Relaxed point defects in AlGaRh2 (Fm-3m)

Each is one defect in a periodic cell, named by the atoms that it adds and removes. Nearby atoms may have rearranged, and its site needn't be the most stable one. Unless it was free, the lattice is the bulk crystal's, which may come from another functional.

One Ga vacancy (Al16Ga15Rh32), relaxed in r2SCAN:
63
Lattice="-5.9771 5.9771 -5.9771 5.9771 5.9771 -5.9771 5.9771 -5.9771 -5.9771" pbc="T T T"
Rh 4.481 4.481 -16.431
Rh 7.473 1.5 -13.45
Rh 4.481 4.481 -13.454
Rh 7.473 4.477 -13.45
Rh 1.5 7.473 -13.45
Rh 4.477 7.473 -13.45
Ga 2.989 0.009 -11.945
Ga 0.009 2.989 -11.945
Al 2.989 2.989 -11.881
Ga 5.968 2.989 -11.945
Ga 2.989 5.968 -11.945
Rh 7.473 -1.496 -10.454
Rh 1.485 1.485 -10.469
Rh 4.492 1.485 -10.469
Rh 7.477 1.496 -10.458
Rh 10.454 1.496 -10.458
Rh 1.485 4.492 -10.469
Rh 4.492 4.492 -10.469
Rh -1.496 7.473 -10.454
Rh 1.496 7.477 -10.458
Rh 1.496 10.454 -10.458
Ga 0.009 0.009 -8.966
Ga 5.968 0.009 -8.966
Al 8.966 0 -8.966
Al 2.989 0.073 -8.966
Al 0.073 2.989 -8.966
Al 5.904 2.989 -8.966
Al 2.989 5.904 -8.966
Ga 0.009 5.968 -8.966
Ga 5.968 5.968 -8.966
Al 0 8.966 -8.966
Rh 4.481 -4.477 -7.473
Rh 4.481 -1.5 -7.473
Rh 7.473 -1.496 -7.477
Rh 1.485 1.485 -7.462
Rh 4.492 1.485 -7.462
Rh -4.477 4.481 -7.473
Rh -1.5 4.481 -7.473
Rh 1.485 4.492 -7.462
Rh 4.492 4.492 -7.462
Rh -1.496 7.473 -7.477
Al 2.989 2.989 -6.05
Al 2.989 -2.989 -5.977
Al 0 0 -5.977
Ga 2.989 0.009 -5.986
Al 5.977 0 -5.977
Al -2.989 2.989 -5.977
Ga 0.009 2.989 -5.986
Ga 5.968 2.989 -5.986
Al 0 5.977 -5.977
Ga 2.989 5.968 -5.986
Rh 1.5 -1.496 -4.481
Rh 4.477 -1.496 -4.481
Rh -1.496 1.5 -4.481
Rh 1.496 1.496 -4.477
Rh -1.496 4.477 -4.481
Ga 2.989 -2.989 -2.989
Al 2.989 0 -2.989
Ga -2.989 2.989 -2.989
Al 0 2.989 -2.989
Ga 2.989 2.989 -2.989
Rh 1.496 1.496 -1.5
Al 0 0 0
